Relaxed surfaces of Ti2Ni (Fd-3m)

Miller indices refer to the conventional cell with roughly a = 11.2 Å. A slab's termination, or an adsorbate's site, needn't be the most stable one. Unless it was free, the lattice is the bulk crystal's, which may come from another functional.

A (110) slab (24 Ni and 48 Ti atoms, net moment 27 μB), relaxed in r2SCAN with the first 38 atoms held:
72
Lattice="7.9479 0 0 0 11.24 0 0 0 25.1676" pbc="T T F"
Ni 1.987 0.412 6.336
Ti 4.541 4.234 6.312
Ti 7.381 4.234 6.312
Ti 0.567 7.006 6.312
Ti 3.407 7.006 6.312
Ni 5.961 10.828 6.336
Ti 1.987 2.832 6.545
Ti 5.961 8.408 6.545
Ti 4.469 1.445 7.134
Ti 7.453 1.445 7.134
Ti 0.495 9.795 7.134
Ti 3.479 9.795 7.134
Ni 1.987 5.089 7.293
Ni 5.961 6.151 7.293
Ti 1.987 0.692 8.613
Ni 0.66 3.205 8.589
Ni 3.314 3.205 8.589
Ti 5.961 3.461 8.601
Ti 1.987 7.779 8.601
Ni 4.634 8.035 8.589
Ni 7.287 8.035 8.589
Ti 5.961 10.548 8.613
Ti 0 5.62 8.663
Ti 3.974 5.62 8.663
Ti 4.479 1.405 10.102
Ti 7.443 1.405 10.102
Ni 1.987 5.243 10.074
Ni 5.961 5.997 10.074
Ti 0.505 9.835 10.102
Ti 3.469 9.835 10.102
Ti 1.987 2.81 10.607
Ti 5.961 8.43 10.607
Ni 1.987 0.377 11.139
Ti 4.479 4.215 11.111
Ti 7.443 4.215 11.111
Ti 0.505 7.025 11.111
Ti 3.469 7.025 11.111
Ni 5.961 10.863 11.139
Ni 0.438 2.442 12.5
Ni 3.536 2.442 12.5
Ni 4.412 8.798 12.5
Ni 7.509 8.798 12.5
Ti 0 0 12.598
Ti 3.974 0 12.598
Ti 5.961 2.144 12.646
Ti 1.987 4.965 12.607
Ti 5.961 6.275 12.607
Ti 1.987 9.096 12.646
Ni 1.987 0.259 14.05
Ni 5.961 10.981 14.05
Ti 4.454 4.238 14.179
Ti 7.467 4.238 14.179
Ti 0.48 7.002 14.179
Ti 3.493 7.002 14.179
Ti 1.987 2.693 14.322
Ti 5.961 8.547 14.322
Ti 4.455 1.372 15.137
Ti 7.467 1.372 15.137
Ni 1.987 5.192 15.143
Ni 5.961 6.048 15.143
Ti 0.481 9.868 15.137
Ti 3.493 9.868 15.137
Ni 0.721 3.24 16.265
Ni 3.253 3.24 16.265
Ni 4.695 7.999 16.265
Ni 7.227 7.999 16.265
Ti 1.987 0.786 16.484
Ti 5.961 3.358 16.472
Ti 1.987 7.882 16.472
Ti 5.961 10.454 16.484
Ti 0 5.62 16.614
Ti 3.974 5.62 16.614

A (110) slab with H added as an adsorbate (1 H, 24 Ni and 48 Ti atoms, net moment 25.1 μB), relaxed in r2SCAN with the first 38 atoms held:
73
Lattice="7.9479 0 0 0 11.24 0 0 0 25.1676" pbc="T T F"
Ni 1.987 0.412 6.336
Ti 4.541 4.234 6.312
Ti 7.381 4.234 6.312
Ti 0.567 7.006 6.312
Ti 3.407 7.006 6.312
Ni 5.961 10.828 6.336
Ti 1.987 2.832 6.545
Ti 5.961 8.408 6.545
Ti 4.469 1.445 7.134
Ti 7.453 1.445 7.134
Ti 0.495 9.795 7.134
Ti 3.479 9.795 7.134
Ni 1.987 5.089 7.293
Ni 5.961 6.151 7.293
Ti 1.987 0.692 8.613
Ni 0.66 3.205 8.589
Ni 3.314 3.205 8.589
Ti 5.961 3.461 8.601
Ti 1.987 7.779 8.601
Ni 4.634 8.035 8.589
Ni 7.287 8.035 8.589
Ti 5.961 10.548 8.613
Ti 0 5.62 8.663
Ti 3.974 5.62 8.663
Ti 4.479 1.405 10.102
Ti 7.443 1.405 10.102
Ni 1.987 5.243 10.074
Ni 5.961 5.997 10.074
Ti 0.505 9.835 10.102
Ti 3.469 9.835 10.102
Ti 1.987 2.81 10.607
Ti 5.961 8.43 10.607
Ni 1.987 0.377 11.139
Ti 4.479 4.215 11.111
Ti 7.443 4.215 11.111
Ti 0.505 7.025 11.111
Ti 3.469 7.025 11.111
Ni 5.961 10.863 11.139
Ni 0.447 2.447 12.517
Ni 3.526 2.447 12.517
Ni 4.405 8.803 12.495
Ni 7.517 8.803 12.495
Ti 3.985 0.004 12.597
Ti 7.937 0.004 12.597
Ti 5.961 2.152 12.64
Ti 1.987 4.975 12.612
Ti 5.961 6.281 12.606
Ti 1.987 9.116 12.645
Ni 1.987 0.31 13.976
Ni 5.961 11.007 14.066
Ti 4.46 4.254 14.171
Ti 7.462 4.254 14.171
Ti 0.471 7.021 14.177
Ti 3.503 7.021 14.177
Ti 5.961 8.585 14.307
Ti 1.987 2.731 14.353
Ti 4.448 1.405 15.126
Ti 7.474 1.405 15.126
Ni 1.987 5.23 15.146
Ni 5.961 6.069 15.158
Ti 0.512 9.916 15.159
Ti 3.462 9.916 15.159
Ni 4.706 8.02 16.243
Ni 7.216 8.02 16.243
Ni 0.708 3.292 16.28
Ni 3.266 3.292 16.28
Ti 1.987 7.869 16.438
Ti 1.987 0.877 16.515
Ti 5.961 3.336 16.476
H 1.987 9.954 16.492
Ti 5.961 10.486 16.467
Ti 3.992 5.64 16.611
Ti 7.929 5.64 16.611

A (110) slab with H added as an adsorbate (1 H, 24 Ni and 48 Ti atoms, net moment 26.3 μB), relaxed in r2SCAN with the first 34 atoms held:
73
Lattice="7.9479 0 0 0 11.24 0 0 0 25.1676" pbc="T T F"
Ti 0 5.62 6.045
Ti 3.974 5.62 6.045
Ti 1.987 0.74 6.163
Ti 5.961 3.325 6.178
Ti 1.987 7.915 6.178
Ti 5.961 10.5 6.163
Ni 0.679 3.246 6.329
Ni 3.295 3.246 6.329
Ni 4.653 7.994 6.329
Ni 7.269 7.994 6.329
Ti 4.469 1.36 7.544
Ti 7.453 1.36 7.544
Ni 1.987 5.223 7.492
Ni 5.961 6.017 7.492
Ti 0.495 9.88 7.544
Ti 3.479 9.88 7.544
Ti 1.987 2.75 8.204
Ti 5.961 8.49 8.204
Ti 4.466 4.232 8.491
Ti 7.456 4.232 8.491
Ti 0.492 7.008 8.491
Ti 3.482 7.008 8.491
Ni 1.987 0.33 8.676
Ni 5.961 10.91 8.676
Ti 0 0 10.074
Ti 3.974 0 10.074
Ti 5.961 2.119 10.074
Ni 0.533 2.433 10.074
Ni 3.441 2.433 10.074
Ti 1.987 4.929 10.074
Ti 5.961 6.311 10.074
Ni 4.507 8.807 10.074
Ni 7.415 8.807 10.074
Ti 1.987 9.121 10.074
Ni 1.987 0.34 11.538
Ti 4.467 4.196 11.518
Ti 7.455 4.192 11.52
Ti 0.497 7.042 11.523
Ti 3.477 7.044 11.519
Ni 5.964 10.901 11.538
Ti 1.986 2.779 12.027
Ti 5.96 8.459 12.033
Ni 5.964 5.985 12.541
Ti 4.473 1.41 12.588
Ti 7.455 1.414 12.618
Ni 1.986 5.246 12.581
Ti 0.499 9.825 12.593
Ti 3.473 9.83 12.592
Ti 5.969 3.463 14.044
Ti 3.988 5.625 13.963
Ti 7.929 5.618 13.975
Ti 1.99 0.701 14.068
Ni 0.671 3.206 14.058
Ni 3.303 3.218 14.062
Ti 1.98 7.763 14.057
Ni 4.634 8.049 14.066
Ni 7.287 8.043 14.063
Ti 5.968 10.562 14.069
Ni 1.991 5.091 15.322
Ni 5.954 6.161 15.361
Ti 4.496 1.466 15.521
Ti 0.498 9.821 15.539
Ti 3.482 9.795 15.531
Ti 7.489 1.483 15.648
Ti 1.961 2.846 16.145
Ti 5.968 8.413 16.107
Ni 2.069 0.405 16.345
Ti 7.398 4.234 16.348
Ti 4.533 4.255 16.316
Ti 0.575 7.007 16.329
Ti 3.413 7.004 16.336
Ni 5.955 10.837 16.339
H 0.261 2.604 17.092

A (110) slab with S added as an adsorbate (24 Ni, 1 S and 48 Ti atoms, net moment 23.5 μB), relaxed in r2SCAN with the first 38 atoms held:
73
Lattice="7.9479 0 0 0 11.24 0 0 0 25.1676" pbc="T T F"
Ni 1.987 0.412 6.336
Ti 4.541 4.234 6.312
Ti 7.381 4.234 6.312
Ti 0.567 7.006 6.312
Ti 3.407 7.006 6.312
Ni 5.961 10.828 6.336
Ti 1.987 2.832 6.545
Ti 5.961 8.408 6.545
Ti 4.469 1.445 7.134
Ti 7.453 1.445 7.134
Ti 0.495 9.795 7.134
Ti 3.479 9.795 7.134
Ni 1.987 5.089 7.293
Ni 5.961 6.151 7.293
Ti 1.987 0.692 8.613
Ni 0.66 3.205 8.589
Ni 3.314 3.205 8.589
Ti 5.961 3.461 8.601
Ti 1.987 7.779 8.601
Ni 4.634 8.035 8.589
Ni 7.287 8.035 8.589
Ti 5.961 10.548 8.613
Ti 0 5.62 8.663
Ti 3.974 5.62 8.663
Ti 4.479 1.405 10.102
Ti 7.443 1.405 10.102
Ni 1.987 5.243 10.074
Ni 5.961 5.997 10.074
Ti 0.505 9.835 10.102
Ti 3.469 9.835 10.102
Ti 1.987 2.81 10.607
Ti 5.961 8.43 10.607
Ni 1.987 0.377 11.139
Ti 4.479 4.215 11.111
Ti 7.443 4.215 11.111
Ti 0.505 7.025 11.111
Ti 3.469 7.025 11.111
Ni 5.961 10.863 11.139
Ni 0.434 2.453 12.513
Ni 3.54 2.453 12.513
Ni 4.396 8.813 12.472
Ni 7.525 8.813 12.472
Ti 3.985 0.021 12.616
Ti 7.936 0.021 12.616
Ti 1.987 4.969 12.585
Ti 5.961 6.272 12.596
Ti 1.987 9.122 12.618
Ti 5.961 2.136 12.69
Ni 1.987 0.28 14.039
Ti 0.489 7.018 14.141
Ti 3.485 7.018 14.141
Ni 5.961 11.004 14.089
Ti 4.44 4.249 14.176
Ti 7.482 4.249 14.176
Ti 1.987 2.693 14.326
Ti 5.961 8.561 14.254
Ni 1.987 5.262 15.119
Ni 5.961 6.054 15.119
Ti 0.478 9.841 15.098
Ti 3.496 9.841 15.098
Ti 4.462 1.359 15.256
Ti 7.46 1.359 15.256
Ni 0.754 3.316 16.224
Ni 3.22 3.316 16.224
Ni 4.707 7.975 16.225
Ni 7.215 7.975 16.225
Ti 1.987 0.719 16.433
Ti 5.961 3.527 16.506
Ti 1.987 7.956 16.475
Ti 0.034 5.685 16.623
Ti 3.939 5.685 16.623
Ti 5.961 10.238 16.567
S 5.961 1.271 17.274

A (110) slab with S added as an adsorbate (24 Ni, 1 S and 48 Ti atoms, net moment 25.7 μB), relaxed in r2SCAN with the first 38 atoms held:
73
Lattice="7.9479 0 0 0 11.24 0 0 0 25.1676" pbc="T T F"
Ni 1.987 0.412 6.336
Ti 4.541 4.234 6.312
Ti 7.381 4.234 6.312
Ti 0.567 7.006 6.312
Ti 3.407 7.006 6.312
Ni 5.961 10.828 6.336
Ti 1.987 2.832 6.545
Ti 5.961 8.408 6.545
Ti 4.469 1.445 7.134
Ti 7.453 1.445 7.134
Ti 0.495 9.795 7.134
Ti 3.479 9.795 7.134
Ni 1.987 5.089 7.293
Ni 5.961 6.151 7.293
Ti 1.987 0.692 8.613
Ni 0.66 3.205 8.589
Ni 3.314 3.205 8.589
Ti 5.961 3.461 8.601
Ti 1.987 7.779 8.601
Ni 4.634 8.035 8.589
Ni 7.287 8.035 8.589
Ti 5.961 10.548 8.613
Ti 0 5.62 8.663
Ti 3.974 5.62 8.663
Ti 4.479 1.405 10.102
Ti 7.443 1.405 10.102
Ni 1.987 5.243 10.074
Ni 5.961 5.997 10.074
Ti 0.505 9.835 10.102
Ti 3.469 9.835 10.102
Ti 1.987 2.81 10.607
Ti 5.961 8.43 10.607
Ni 1.987 0.377 11.139
Ti 4.479 4.215 11.111
Ti 7.443 4.215 11.111
Ti 0.505 7.025 11.111
Ti 3.469 7.025 11.111
Ni 5.961 10.863 11.139
Ni 0.432 2.448 12.51
Ni 3.53 2.435 12.515
Ni 4.418 8.805 12.515
Ni 7.516 8.791 12.51
Ti 0 0 12.582
Ti 3.974 0 12.627
Ti 5.94 2.138 12.637
Ti 1.981 4.965 12.592
Ti 5.966 6.275 12.592
Ti 2.008 9.102 12.637
Ni 1.989 0.27 14.08
Ni 5.959 10.97 14.08
Ti 4.454 4.25 14.177
Ti 7.472 4.235 14.16
Ti 0.476 7.005 14.16
Ti 3.494 6.99 14.177
Ti 1.994 2.698 14.334
Ti 5.954 8.542 14.334
Ti 7.435 1.369 15.074
Ni 1.946 5.213 15.128
Ni 6.001 6.027 15.128
Ti 0.513 9.871 15.074
Ti 4.461 1.403 15.22
Ti 3.487 9.837 15.22
Ni 0.7 3.225 16.267
Ni 3.225 3.316 16.251
Ni 4.723 7.924 16.251
Ni 7.248 8.015 16.267
Ti 5.985 3.39 16.471
Ti 1.963 7.85 16.471
Ti 1.795 0.822 16.566
Ti 0 5.62 16.625
Ti 3.974 5.62 16.616
Ti 6.153 10.418 16.566
S 3.974 0 17.206

A (110) slab with S added as an adsorbate (24 Ni, 1 S and 48 Ti atoms, net moment 27.5 μB), relaxed in r2SCAN with the first 34 atoms held:
73
Lattice="7.9479 0 0 0 11.24 0 0 0 25.1676" pbc="T T F"
Ti 0 5.62 6.045
Ti 3.974 5.62 6.045
Ti 1.987 0.74 6.163
Ti 5.961 3.325 6.178
Ti 1.987 7.915 6.178
Ti 5.961 10.5 6.163
Ni 0.679 3.246 6.329
Ni 3.295 3.246 6.329
Ni 4.653 7.994 6.329
Ni 7.269 7.994 6.329
Ti 4.469 1.36 7.544
Ti 7.453 1.36 7.544
Ni 1.987 5.223 7.492
Ni 5.961 6.017 7.492
Ti 0.495 9.88 7.544
Ti 3.479 9.88 7.544
Ti 1.987 2.75 8.204
Ti 5.961 8.49 8.204
Ti 4.466 4.232 8.491
Ti 7.456 4.232 8.491
Ti 0.492 7.008 8.491
Ti 3.482 7.008 8.491
Ni 1.987 0.33 8.676
Ni 5.961 10.91 8.676
Ti 0 0 10.074
Ti 3.974 0 10.074
Ti 5.961 2.119 10.074
Ni 0.533 2.433 10.074
Ni 3.441 2.433 10.074
Ti 1.987 4.929 10.074
Ti 5.961 6.311 10.074
Ni 4.507 8.807 10.074
Ni 7.415 8.807 10.074
Ti 1.987 9.121 10.074
Ni 1.987 0.371 11.526
Ti 0.514 6.993 11.545
Ti 3.46 6.993 11.545
Ni 5.961 10.915 11.537
Ti 4.466 4.186 11.57
Ti 7.456 4.186 11.57
Ti 1.987 2.807 12.043
Ti 5.961 8.475 11.994
Ni 5.961 6.012 12.47
Ti 4.473 1.43 12.609
Ti 7.449 1.43 12.609
Ti 0.504 9.836 12.583
Ti 3.47 9.836 12.583
Ni 1.987 5.196 12.746
Ni 4.561 8.1 13.997
Ni 7.36 8.1 13.997
Ti 1.987 0.667 14.057
Ni 0.652 3.266 14.065
Ni 3.322 3.266 14.065
Ti 4.155 5.673 14.074
Ti 7.766 5.673 14.074
Ti 1.987 7.687 14.053
Ti 5.961 10.541 14.053
Ti 5.961 3.433 14.179
Ni 1.987 5.137 15.19
Ti 4.465 1.383 15.549
Ti 7.456 1.383 15.549
Ti 0.507 9.735 15.566
Ti 3.467 9.735 15.566
Ni 5.961 5.821 15.876
Ti 5.961 8.233 15.962
Ti 1.987 2.781 16.093
Ni 1.987 0.352 16.334
Ni 5.961 10.674 16.332
Ti 0.584 6.947 16.445
Ti 3.39 6.947 16.445
Ti 4.364 4.161 16.51
Ti 7.557 4.161 16.51
S 1.987 4.939 17.435

A (110) slab (24 Ni and 48 Ti atoms, net moment 28 μB), relaxed in r2SCAN with the first 34 atoms held:
72
Lattice="7.9479 0 0 0 11.24 0 0 0 25.1676" pbc="T T F"
Ti 0 5.62 6.045
Ti 3.974 5.62 6.045
Ti 1.987 0.74 6.163
Ti 5.961 3.325 6.178
Ti 1.987 7.915 6.178
Ti 5.961 10.5 6.163
Ni 0.679 3.246 6.329
Ni 3.295 3.246 6.329
Ni 4.653 7.994 6.329
Ni 7.269 7.994 6.329
Ti 4.469 1.36 7.544
Ti 7.453 1.36 7.544
Ni 1.987 5.223 7.492
Ni 5.961 6.017 7.492
Ti 0.495 9.88 7.544
Ti 3.479 9.88 7.544
Ti 1.987 2.75 8.204
Ti 5.961 8.49 8.204
Ti 4.466 4.232 8.491
Ti 7.456 4.232 8.491
Ti 0.492 7.008 8.491
Ti 3.482 7.008 8.491
Ni 1.987 0.33 8.676
Ni 5.961 10.91 8.676
Ti 0 0 10.074
Ti 3.974 0 10.074
Ti 5.961 2.119 10.074
Ni 0.533 2.433 10.074
Ni 3.441 2.433 10.074
Ti 1.987 4.929 10.074
Ti 5.961 6.311 10.074
Ni 4.507 8.807 10.074
Ni 7.415 8.807 10.074
Ti 1.987 9.121 10.074
Ni 1.987 0.338 11.536
Ti 4.46 4.196 11.53
Ti 7.462 4.196 11.53
Ti 0.504 7.036 11.53
Ti 3.47 7.036 11.53
Ni 5.961 10.886 11.531
Ti 1.987 2.779 12.021
Ti 5.961 8.448 12.035
Ni 5.961 5.979 12.528
Ti 4.47 1.41 12.592
Ti 7.452 1.41 12.592
Ni 1.987 5.223 12.638
Ti 0.497 9.825 12.599
Ti 3.477 9.825 12.599
Ni 0.672 3.24 14.049
Ni 3.302 3.24 14.049
Ti 5.961 3.461 14.048
Ti 4.014 5.642 13.985
Ti 7.908 5.642 13.985
Ti 1.987 0.698 14.059
Ti 1.987 7.768 14.07
Ni 4.634 8.065 14.079
Ni 7.288 8.065 14.079
Ti 5.961 10.563 14.062
Ni 1.987 5.119 15.313
Ni 5.961 6.162 15.417
Ti 4.465 1.464 15.536
Ti 7.457 1.464 15.536
Ti 0.502 9.808 15.557
Ti 3.472 9.808 15.557
Ti 1.987 2.869 16.107
Ti 5.961 8.425 16.115
Ni 1.987 0.441 16.336
Ti 4.533 4.247 16.336
Ti 7.389 4.247 16.336
Ni 5.961 10.841 16.337
Ti 0.567 7.013 16.354
Ti 3.406 7.013 16.354
